Relaxed crystal structures

AgHg2PO4 (Pbam), relaxed in r2SCAN:
{"group": "Pbam", "cell": {"a": 8.662, "b": 9.294, "c": 6.216}, "sites": [["Ag", "4g", 0.0292, 0.1492, 0], ["Hg", "8i", 0.247, 0.9687, 0.2118], ["P", "4h", 0.0428, 0.7147, 0.5], ["O", "4h", 0.1191, 0.8652, 0.5], ["O", "4h", 0.1691, 0.5948, 0.5], ["O", "8i", 0.0513, 0.301, 0.2912]]}

IrPO4 (Imma), relaxed in r2SCAN:
{"group": "Imma", "cell": {"a": 10.448, "b": 13.311, "c": 6.462}, "sites": [["Ir", "4b", 0.5, 0.5, 0], ["Ir", "8g", 0.25, 0.3696, 0.25], ["P", "4e", 0.5, 0.25, 0.0823], ["P", "8g", 0.25, 0.5769, 0.25], ["O", "8i", 0.3765, 0.25, 0.2259], ["O", "16j", 0.3622, 0.4947, 0.2226], ["O", "16j", 0.2253, 0.6387, 0.0613], ["O", "8h", 0.5, 0.3459, 0.9565]]}

Hg2AuPO4 (Pbam), relaxed in r2SCAN:
{"group": "Pbam", "cell": {"a": 8.622, "b": 9.38, "c": 6.231}, "sites": [["Au", "4g", 0.0384, 0.14, 0], ["Hg", "8i", 0.2461, 0.9658, 0.2147], ["P", "4h", 0.0409, 0.7128, 0.5], ["O", "4h", 0.1162, 0.8617, 0.5], ["O", "4h", 0.1661, 0.5936, 0.5], ["O", "8i", 0.0546, 0.3027, 0.2908]]}

Rh3(AsO4)(PO4)2 (Cmcm), relaxed in r2SCAN:
{"group": "Cmcm", "cell": {"a": 15.793, "b": 7.925, "c": 6.264}, "sites": [["Rh", "4a", 0, 0, 0], ["Rh", "8e", 0.3294, 0, 0], ["As", "4c", 0, 0.3502, 0.25], ["P", "8g", 0.3341, 0.3497, 0.25], ["O", "8f", 0, 0.2524, 0.0166], ["O", "16h", 0.3325, 0.2534, 0.0428], ["O", "8g", 0.0882, 0.4828, 0.25], ["O", "8g", 0.2548, 0.4741, 0.25], ["O", "8g", 0.4152, 0.4712, 0.25]]}

Rh6VO4(PO4)5 (Amm2), relaxed in r2SCAN:
{"group": "Amm2", "cell": {"a": 6.248, "b": 15.743, "c": 7.956}, "sites": [["Rh", "4c", 0.253, 0, 0], ["Rh", "8f", 0.2495, 0.3298, 0.0123], ["V", "2a", 0, 0, 0.3632], ["P", "4d", 0, 0.3331, 0.3579], ["P", "2b", 0.5, 0, 0.6528], ["P", "4e", 0.5, 0.3349, 0.6613], ["O", "4c", 0.2133, 0, 0.2419], ["O", "8f", 0.2083, 0.3305, 0.2632], ["O", "4d", 0, 0.0926, 0.492], ["O", "4d", 0, 0.2553, 0.486], ["O", "4d", 0, 0.4164, 0.4718], ["O", "4c", 0.2916, 0, 0.7477], ["O", "8f", 0.2932, 0.336, 0.7588], ["O", "4e", 0.5, 0.0825, 0.5357], ["O", "4e", 0.5, 0.2548, 0.5407], ["O", "4e", 0.5, 0.4148, 0.5348]]}

Rh6VO4(PO4)5 (C2), relaxed in r2SCAN:
{"group": "C2", "cell": {"a": 12.412, "b": 13.125, "c": 6.466, "beta": 122.05}, "sites": [["Rh", "4c", 0.2532, 0.5, 0], ["Rh", "2a", 0, 0.3743, 0], ["Rh", "2a", 0, 0.1366, 0], ["Rh", "2b", 0, 0.8729, 0.5], ["Rh", "2b", 0, 0.6373, 0.5], ["V", "2a", 0, 0.5723, 0], ["P", "2a", 0, 0.9293, 0], ["P", "2b", 0, 0.0801, 0.5], ["P", "2b", 0, 0.4285, 0.5], ["P", "4c", 0.2497, 0.2527, 0.0794], ["O", "4c", 0.1293, 0.2554, 0.1036], ["O", "4c", 0.3719, 0.2544, 0.3468], ["O", "4c", 0.131, 0.4856, 0.1046], ["O", "4c", 0.112, 0.012, 0.0886], ["O", "4c", 0.389, 0.4965, 0.358], ["O", "4c", 0.3883, 0.0107, 0.3575], ["O", "4c", 0.9742, 0.6458, 0.7708], ["O", "4c", 0.9766, 0.8665, 0.7867], ["O", "4c", 0.5251, 0.6425, 0.3361], ["O", "4c", 0.5247, 0.8659, 0.3355], ["O", "4c", 0.251, 0.3472, 0.9459], ["O", "4c", 0.2497, 0.1545, 0.956]]}

Rh6VO4(PO4)5 (Imm2), relaxed in r2SCAN:
{"group": "Imm2", "cell": {"a": 10.546, "b": 13.302, "c": 6.405}, "sites": [["Rh", "4d", 0, 0.2505, 0], ["Rh", "8e", 0.2542, 0.1181, 0.2551], ["V", "2a", 0, 0, 0.0782], ["P", "2b", 0, 0.5, 0.9287], ["P", "8e", 0.2488, 0.3241, 0.2537], ["O", "4c", 0.1371, 0, 0.2347], ["O", "4c", 0.3797, 0, 0.2806], ["O", "8e", 0.1393, 0.2411, 0.2225], ["O", "8e", 0.3621, 0.2435, 0.2807], ["O", "8e", 0.273, 0.3876, 0.0652], ["O", "8e", 0.2229, 0.3867, 0.4431], ["O", "4d", 0, 0.1058, 0.9363], ["O", "4d", 0, 0.4039, 0.0551]]}
